Relaxed structures: amorphous Hf42Ti31Al15Zr12 oxide

A learned potential made each cell by melting and quenching, and DFT then relaxed it at 0 K.

A cell of the glass, with its volume free (Al6Hf14O65Ti10Zr4), relaxed in r2SCAN+rVV10:
99
Lattice="10.4456 0 0 0 10.4456 0 0 0 10.4456" pbc="T T T"
Ti 7.251 6.07 0.146
O 3.524 4.584 0.152
O 7.663 7.912 0.26
O 4.2 10.307 0.291
O 2.057 9.457 0.581
Ti 9.975 4.568 0.715
O 9.799 0.175 0.799
O 2.263 1.593 0.803
O 5.198 7.391 0.758
Hf 4.884 3.397 1.085
Ti 0.532 1.978 1.281
O 2.636 7.175 1.43
O 6.785 10.251 1.423
Hf 2.191 5.228 1.686
O 0.956 3.612 1.854
O 0.043 5.969 1.9
Ti 3.093 0.231 2.038
O 8.819 3.814 1.971
O 7.321 6.197 2.086
Hf 6.485 8.18 2.074
O 4.709 1.559 2.197
O 3.567 3.945 2.582
O 8.679 8.396 2.554
Hf 8.755 10.366 2.575
O 6.187 3.821 2.705
O 3.98 9.27 2.753
O 10.232 1.471 2.943
O 1.46 9.874 2.946
Al 5.939 0.709 3.145
O 7.514 1.508 3.106
Hf 2.323 8.032 3.267
Ti 7.932 3.313 3.394
Hf 9.244 6.51 3.458
Al 6.222 5.427 3.626
O 2.271 5.912 3.618
O 2.602 1.488 3.654
O 6.53 9.582 3.718
O 5.8 7.155 3.786
Ti 4.019 3.016 4.122
Ti 0.997 0.826 4.289
O 7.856 5.084 4.275
O 0.437 7.639 4.316
O 9.43 10.312 4.621
O 5.21 1.559 4.69
O 5.093 4.561 4.795
O 10.328 5.166 4.872
O 8.426 7.665 4.978
O 8.665 2.782 5.097
O 3 7.78 5.135
Zr 6.5 8.347 5.387
O 3.002 3.338 5.533
Hf 1.621 6.091 5.533
O 1.267 9.876 5.615
O 0.692 1.996 5.777
O 7.126 0.225 5.984
Ti 8.747 1.073 5.995
Hf 9.899 8.693 5.985
O 4.875 9.362 6.247
O 6.018 6.548 6.327
Ti 5.307 0.721 6.359
Hf 9.499 4.19 6.445
Al 4.83 5.253 6.385
Zr 2.794 9.124 6.642
Al 2.201 2.255 6.659
O 3.214 5.756 6.763
O 3.289 0.825 6.867
O 0.997 7.643 6.959
O 7.501 4.458 7.204
O 7.798 8.211 7.202
O 9.54 10.362 7.199
O 0.955 4.803 7.331
O 9.283 6.137 7.298
Al 7.506 6.293 7.286
O 8.993 2.4 7.545
O 5.888 1.522 7.845
O 4.807 4.297 7.92
O 2.371 2.716 8.37
Zr 6.505 3.356 8.621
Hf 2.843 4.75 8.624
O 2.964 9.367 8.619
Hf 0.322 6.508 8.718
O 6.739 6.55 8.858
Ti 7.222 8.477 8.983
Hf 9.276 1.189 9.093
O 2.559 6.785 9.098
O 5.581 9.153 9.085
O 0.792 0.474 9.186
O 7.902 10.174 9.247
Zr 2.834 0.862 9.368
O 10.273 8.164 9.565
O 7.495 2.071 9.914
O 4.807 2.164 9.932
O 8.935 5.522 9.962
Hf 6.105 0.499 10.064
O 1.055 5.071 10.069
O 10.068 2.726 10.315
Hf 3.563 8.172 10.279
Al 0.471 9.547 10.338
O 6.294 4.423 10.426

A cell of the glass, with its volume free (Al4Hf15O66Ti11Zr4), relaxed in r2SCAN+rVV10:
100
Lattice="10.4632 0 0 0 10.4632 0 0 0 10.4632" pbc="T T T"
O 6.163 4.952 -0.001
O 1.067 6.843 0.095
Ti 9.962 3.419 0.237
Zr 2.144 5.163 0.281
O 4.81 2.436 0.431
O 7.87 2.638 0.419
O 1.43 9.494 0.404
O 8.394 8.025 0.52
Hf 9.861 9.688 0.688
O 1.326 3.23 0.772
Al 6.3 3.443 0.844
O 9.218 5.202 0.906
Hf 6.568 9.004 0.882
O 4.919 7.711 1.149
O 10.16 1.231 1.175
O 3.833 5.613 1.26
Hf 3.188 9.325 1.456
O 7.939 10.423 1.586
O 5.025 10.245 1.664
O 1.048 5.433 2.209
O 2.654 0.599 2.303
O 9.72 3.334 2.306
Hf 4.64 1.604 2.398
O 6.496 2.55 2.441
O 10.119 8.855 2.434
Hf 8.478 1.693 2.5
Zr 1.311 2.232 2.57
O 6.082 5.446 2.714
O 3.254 2.964 2.829
Ti 9.615 5.248 2.808
Ti 4.771 6.66 2.842
O 2.984 7.944 2.932
O 8.479 6.639 3.132
O 6.159 8.272 3.062
O 0.004 1.256 3.807
O 3.601 5.256 3.773
Ti 1.845 5.517 3.833
Hf 9.524 8.144 4.105
O 1.461 3.784 4.257
O 8.644 4.404 4.292
O 0.141 6.325 4.347
O 4.654 1.648 4.465
Hf 6.89 5.462 4.538
Al 2.584 8.536 4.547
O 8.092 1.841 4.599
O 8.068 9.456 4.649
O 0.985 9.207 4.657
O 5.069 6.813 4.806
Hf 3.624 3.476 4.884
Hf 6.075 8.613 5.02
O 4.02 9.432 5.051
Al 0.712 0.399 5.16
O 5.537 4.126 5.242
O 2.323 6.99 5.381
O 2.324 1.033 5.614
O 7.449 7.054 5.651
Ti 7.873 0.502 5.775
Ti 4.102 0.668 5.95
O 6.12 0.064 5.963
Zr 9.003 3.395 6.033
Ti 0.599 6.511 6.291
O 9.91 7.86 6.333
O 9.829 0.123 6.393
O 2.734 4.696 6.393
O 0.34 2.548 6.679
O 7.5 4.553 6.725
O 10.296 4.914 6.679
O 4.294 2.696 6.839
Zr 3.707 6.593 7.04
O 5.432 8.02 7.038
Al 5.824 3.829 7.056
O 8.066 1.797 7.173
O 3.247 8.493 7.618
O 7.8 8.825 7.591
O 5.366 5.493 7.678
Hf 7.042 6.791 7.673
Hf 1.444 3.98 7.811
O 1.568 6.527 7.818
Ti 9.526 9.062 7.756
O 4.326 0.441 7.903
O 1.07 9.773 8.006
Hf 0.296 1.135 8.131
Ti 4.886 9.222 8.504
O 2.005 2.017 8.582
O 6.088 2.783 8.558
O 8.601 6.222 8.759
Hf 4.057 2.303 8.942
O 9.581 2.529 9.135
O 3.117 4.097 9.14
O 9.195 0.082 9.15
Hf 7.598 1.494 9.183
Hf 1.881 8.278 9.174
O 3.457 6.592 9.312
O 10.185 8.266 9.295
O 0.42 4.637 9.458
O 6.069 7.72 9.454
O 6.373 10.35 9.656
O 3.696 9.22 9.923
Ti 9.497 6.675 10.201
Ti 4.986 6.301 10.312

A cell of the glass, with its volume free (Al6Hf14O67Ti11Zr4), relaxed in r2SCAN+rVV10:
102
Lattice="10.5542 0 0 0 10.5542 0 0 0 10.5542" pbc="T T T"
Hf 4.244 5.141 0.022
O 8.979 7.127 0.12
O 4.423 2.921 0.335
Hf 10.041 3.464 0.395
O 2.877 1.031 0.474
O 4.948 9.721 0.585
O 9.7 1.255 0.913
O 10.388 9.017 1.036
O 7.669 9.989 0.953
Hf 1.091 0.24 1.059
Hf 6.302 3.284 1.172
O 2.713 4.369 1.24
Al 2.905 2.574 1.446
O 0.064 5.146 1.442
O 3.41 6.744 1.408
O 8.305 3.454 1.577
O 5.562 5.322 1.599
O 2.424 9.22 1.603
O 1.069 2.331 1.841
O 6.073 1.319 1.909
Ti 6.188 9.903 1.896
Zr 9.472 7.368 2.091
Ti 1.649 5.574 2.249
Ti 4.767 6.567 2.726
O 0.909 7.306 2.688
O 5.932 8.019 2.801
O 3.644 2.073 2.98
O 8.286 5.887 3.028
O 0.684 10.497 3.05
O 6.318 3.521 3.226
Ti 8.242 4.162 3.347
O 8.564 8.569 3.407
Ti 1.86 8.868 3.389
Hf 10.393 1.735 3.453
Al 6.463 1.576 3.637
O 6.184 10.307 3.772
O 8.204 1.892 3.881
O 1.672 5.018 3.894
O 4.324 5.387 3.947
O 9.922 3.652 4.015
O 3.401 8.066 4.096
Zr 7.009 8.562 4.603
O 1.387 2.316 4.71
Hf 3.294 1.584 4.786
O 2.399 10.262 4.813
O 0.577 8.573 4.876
O 5.556 2.014 5.108
Hf 5.429 4.225 5.11
O 9.822 0.957 5.328
O 7.642 4.055 5.255
O 6.308 6.175 5.444
Hf 0.783 4.297 5.54
O 9.714 5.709 5.488
Al 8.624 2.434 5.63
O 3.603 3.356 5.792
Ti 0.457 10.265 5.874
Al 7.984 5.714 5.957
Hf 3.646 8.865 5.983
O 7.292 10.236 6.023
O 8.222 7.621 6.125
Zr 10.386 7.386 6.327
O 4.251 0.266 6.375
O 5.625 8.408 6.416
O 9.815 3.31 6.688
Ti 6.037 0.883 6.823
O 1.294 6.03 6.81
O 7.503 2.127 6.959
O 9.842 9.373 6.951
O 5.105 4.665 7.15
O 1.916 9.206 7.091
O 1.685 3.497 7.24
O 3.627 7.155 7.162
O 0.901 0.973 7.305
Hf 5.588 6.648 7.528
Ti 3.626 3.422 7.666
O 7.609 5.308 7.676
Hf 7.791 9.119 7.673
O 5.331 2.338 8.141
Ti 0.301 2.551 8.066
Al 2.388 6.381 8.151
Ti 2.232 0.036 8.318
O 9.712 7.118 8.296
O 6.346 10.488 8.424
O 3.111 1.698 8.513
Hf 7.395 3.373 8.613
O 7.065 7.512 8.688
O 3.119 4.871 8.827
O 3.73 9.759 9.022
O 9.115 2.155 9.115
Al 8.38 6.24 9.165
O 8.925 9.816 9.235
O 1.8 7.467 9.492
O 4.578 6.931 9.6
O 1.046 10.147 9.634
O 0.935 3.032 9.695
O 8.879 4.578 9.682
Hf 10.413 8.406 9.721
Zr 4.713 1.031 9.793
O 6.154 4.451 9.891
O 6.867 1.897 10.167
Ti 8.381 0.679 10.311
Hf 3.486 8.384 10.534

A cell of the glass, with its volume free (Al4Hf15O66Ti11Zr4), relaxed in r2SCAN+rVV10:
100
Lattice="10.7451 0 0 0 10.7451 0 0 0 10.7451" pbc="T T T"
O 5.529 9.028 0.009
Hf 9.196 2.155 0.052
O 4.801 3.356 0.095
O 10.209 3.991 0.078
Hf 1.118 10.238 0.078
O 0.103 1.131 0.188
O 5.627 6.206 0.424
O 2.588 8.702 0.37
Ti 6.644 10.363 0.574
O 2.815 0.948 0.721
O 10.194 8.9 0.679
O 8.286 0.537 1.117
O 7.809 5.208 1.12
O 2.585 3.959 1.247
O 5.617 0.72 1.478
O 0.767 5.906 1.459
Zr 4.698 4.766 1.675
Ti 7.308 7.018 1.674
Hf 9.636 4.875 1.851
Al 3.981 0.677 2.022
O 8.906 2.858 1.959
O 3.368 6.592 1.956
O 1.026 9.826 2.154
O 9.059 7.065 2.32
O 6.887 8.936 2.309
Hf 2.445 8.348 2.456
O 5.931 3.564 2.596
Ti 10.215 8.694 2.556
Ti 1.891 4.996 2.713
O 3.776 9.837 2.714
Hf 8.681 1.178 3.037
O 0.432 3.977 3.01
O 6.191 6.166 2.988
O 9.149 9.93 3.41
O 3.691 1.434 3.603
O 3.565 4.442 3.557
O 0.776 7.721 3.552
O 8.78 4.59 3.781
Hf 6.815 4.571 4.02
Ti 7.043 9.48 4.064
O 10.14 1.887 4.202
O 7.164 0.768 4.304
O 3.084 8.267 4.433
O 1.387 5.447 4.748
Hf 3.511 10.376 4.714
O 7.759 8.112 4.879
Hf 3.572 2.998 4.995
Hf 10.42 4.125 4.953
O 1.508 10.473 4.986
Al 0.708 1.239 5.104
O 5.384 9.478 5.13
O 1.592 2.756 5.232
O 5.845 3.074 5.225
Ti 1.909 7.124 5.276
O 9.611 5.902 5.782
Al 6.976 1.735 5.935
O 8.45 2.772 5.949
O 6.554 5.459 5.944
O 3.831 1.205 6.155
O 3.505 6.729 6.361
Hf 7.934 6.922 6.49
O 0.012 0.811 6.729
O 3.97 4.094 6.689
O 0.927 7.736 6.663
O 3.038 9.564 6.748
Hf 4.688 8.364 6.822
O 7.518 0.282 6.876
Al 5.772 4.086 6.86
O 10.55 3.87 7.07
Ti 9.651 2.271 7.257
Zr 1.018 9.797 7.29
O 6.643 8.242 7.429
O 6.306 2.524 7.568
Hf 10.483 6.012 7.633
O 9.35 7.862 7.639
Ti 3.69 0.548 7.888
O 1.591 5.468 8.149
Hf 3.564 5.57 8.083
O 5.038 10.076 8.072
O 8.353 5.601 8.199
Ti 6.936 10.067 8.23
O 5.583 4.871 8.536
O 4.266 7.474 8.622
O 2.111 0.137 8.709
O 9.068 1.861 8.805
O 4.077 1.91 9.025
O 0.291 9.351 9.092
Ti 5.951 2.468 9.412
O 1.841 3.256 9.552
O 8.084 9.713 9.562
O 6.46 0.763 9.683
O 10.526 6.444 9.652
Hf 9.409 8.193 9.694
Zr 7.195 5.372 9.832
O 7.415 3.353 10.112
O 3.183 5.755 10.124
Zr 1.226 5.062 10.307
Ti 3.07 2.58 10.591
O 7.813 7.281 10.557
Hf 4.166 7.56 10.619

A cell of the glass, with its volume free (Al6Hf14O65Ti10Zr4), relaxed in r2SCAN+rVV10:
99
Lattice="10.5462 0 0 0 10.5462 0 0 0 10.5462" pbc="T T T"
O 1.816 2.902 0.017
O 2.511 5.65 0.174
O 7.493 8.107 0.394
Hf 3.265 9.722 0.353
O 5.389 9.601 0.588
O 1.815 8.193 0.701
O 10.037 1.482 0.751
Zr 0.916 4.5 0.792
O 4.922 6.485 0.793
O 6.472 1.61 1.063
O 4.872 3.764 1.06
O 9.593 7.073 1.062
Al 8.341 1.207 1.213
O 7.426 5.266 1.227
Hf 1.541 1.548 1.672
O 3.554 0.696 1.846
Hf 2.962 6.946 1.899
O 3.736 8.772 2.132
O 8.258 10.15 2.107
Ti 5.016 2.031 2.191
O 0.437 3.163 2.285
Hf 5.853 5.12 2.326
Hf 8.371 8.112 2.318
O 1.469 5.619 2.536
O 0.827 10.543 2.596
O 2.998 2.89 2.713
O 8.483 2.041 2.898
O 4.027 5.73 3.225
O 6.83 6.848 3.191
O 5.537 0.7 3.42
Al 4.185 10.007 3.352
O 5.813 3.334 3.458
O 9.418 4.994 3.586
O 9.995 7.917 3.577
Ti 9.786 3.303 3.658
Ti 7.865 0.43 3.903
Ti 2.808 4.263 3.876
O 2.1 7.762 3.872
O 7.4 9.13 4.211
Hf 0.783 9.49 4.195
Hf 0.559 6.262 4.362
O 4.737 8.602 4.415
O 2.804 10.44 4.421
O 9.492 0.036 4.643
O 1.109 4.125 4.64
Ti 6.357 7.754 4.729
Al 3.53 7.335 5.104
O 3.859 3.657 5.237
Ti 5.787 2.562 5.322
O 7.322 1.474 5.354
O 9.859 2.646 5.431
O 2.433 5.911 5.485
O 5.126 6.554 5.723
O 4.693 1.28 6.032
O 9.823 5.924 5.964
O 0.403 8.103 5.983
Ti 2.998 0.694 6.126
O 0.954 10.467 6.068
O 7.497 7.221 6.243
O 6.286 3.905 6.458
Zr 9.625 0.852 6.595
O 3.12 8.269 6.567
Ti 9.294 7.584 6.716
O 2.248 2.222 6.802
Hf 9.801 4.12 6.86
Zr 2.759 4.296 6.881
Al 1.564 9.066 7.091
O 8.892 9.526 7.225
Hf 6.225 5.823 7.281
O 8.798 2.461 7.606
O 0.962 4.347 7.714
O 8.184 4.995 7.829
O 2.701 10.418 7.78
O 3.955 5.88 8.047
Al 3.242 7.492 8.152
O 0.266 1.055 8.383
O 6.138 1.957 8.412
Ti 7.352 3.243 8.498
O 9.313 7.286 8.528
O 1.528 7.879 8.451
O 3.488 3.406 8.65
O 6.244 9.481 8.778
Hf 2.308 1.67 8.873
O 6.732 7.046 8.91
O 6.055 4.69 9.1
Hf 8.142 9.003 9.102
O 3.953 8.268 9.532
Hf 5.979 0.625 9.813
O 3.972 0.871 9.791
O 8.156 0.386 9.964
Al 10.303 0.435 9.958
O 8.222 3.542 10.028
Hf 4.238 4.698 9.959
O 10.317 5.372 9.988
Zr 8.202 5.626 10.033
O 10.037 9.257 9.951
Hf 0.353 7.471 10.111
Ti 5.694 7.997 10.304
O 1.595 0.336 10.452

A cell of the glass, with its volume free (Al4Hf14O66Ti11Zr5), relaxed in r2SCAN+rVV10:
100
Lattice="10.7482 0 0 0 10.7482 0 0 0 10.7482" pbc="T T T"
O 9.51 7.967 0.019
O 6.919 5.272 0.052
Hf 0.192 4.149 0.428
O 7.046 7.928 0.536
O 4.424 6.07 0.732
O 2.336 3.661 0.758
Hf 8.893 1.343 0.854
O 9.213 5.553 0.929
O 2.806 0.094 0.98
O 7.613 10.437 1.075
Al 2.847 1.873 1.154
O 7.218 2.412 1.159
Ti 5.853 1.008 1.332
Hf 0.035 7.158 1.33
Ti 4.063 4.459 1.368
O 1.756 7.976 1.534
O 4.519 2.368 1.75
Hf 7.82 4.242 1.666
Hf 3.283 9.092 1.853
O 9.794 3.117 1.957
O 10.197 0.594 2.132
O 0.712 5.351 2.113
O 5.144 10.265 2.153
Hf 6.53 8.801 2.268
O 5.783 4.511 2.439
O 4.726 7.855 2.657
O 2.028 1.831 2.769
O 9.731 7.747 2.906
O 3.418 5.205 3.005
O 6.744 1.285 3.413
Hf 0.082 2.003 3.379
O 7.022 7.035 3.42
O 7.873 4.071 3.65
Hf 5.206 6.178 3.738
O 2.753 9.849 3.697
Hf 5.868 2.987 3.948
Hf 1.615 5.521 3.879
O 7.429 9.535 3.887
Ti 2.888 0.928 4.354
O 1.454 7.365 4.437
O 0.263 3.981 4.528
Zr 8.643 7.884 4.512
O 4.213 2.081 4.574
O 9.322 1.859 4.658
Hf 7.813 0.513 4.974
O 1.35 1.633 5.209
O 4.095 7.004 5.188
O 5.483 4.699 5.253
Zr 8.965 3.96 5.364
O 9.015 6.039 5.378
O 9.298 9.724 5.447
O 2.527 4.662 5.516
Zr 2.659 8.565 5.507
O 7.029 2.575 5.639
O 3.316 10.659 5.953
Ti 1.39 3.42 6.262
O 7.311 7.775 6.426
O 1.114 9.615 6.547
O 6.514 10.561 6.473
Zr 3.791 5.83 6.942
O 10.38 3.337 6.951
O 8.76 0.981 7.129
Zr 6.118 3.736 7.133
O 2.229 7.211 7.071
Ti 10.095 10.109 7.082
O 8.047 4.535 7.21
Al 6.138 8.905 7.16
Ti 2.117 0.367 7.298
O 4.479 8.358 7.322
O 2.297 2.246 7.437
Ti 8.274 6.425 7.368
O 4.167 3.832 7.58
O 10.104 6.542 7.697
O 1.808 4.819 7.875
O 5.815 5.671 7.945
Ti 7.204 0.606 8.103
O 0.359 0.639 8.154
O 9.312 9.179 8.286
O 6.489 2.177 8.373
Ti 0.952 6.496 8.464
Hf 9.964 2.216 8.583
O 3.063 10.287 8.581
O 6.637 9.602 8.747
Ti 3.256 8.264 8.926
O 3.681 6.404 9.047
O 7.854 7.063 9.016
Hf 2.84 3.413 9.126
O 1.498 8.091 9.273
O 0.812 3.023 9.551
O 8.67 0.598 9.664
Ti 5.303 5.631 9.859
O 3.127 1.717 10.048
Hf 8.162 9.254 10.037
Al 3.734 0.03 10.162
O 4.619 4.005 10.17
O 0.587 5.825 10.213
O 9.257 3.048 10.313
O 5.407 0.597 10.442
O 3.964 8.93 10.496
Al 8.139 6.612 10.695
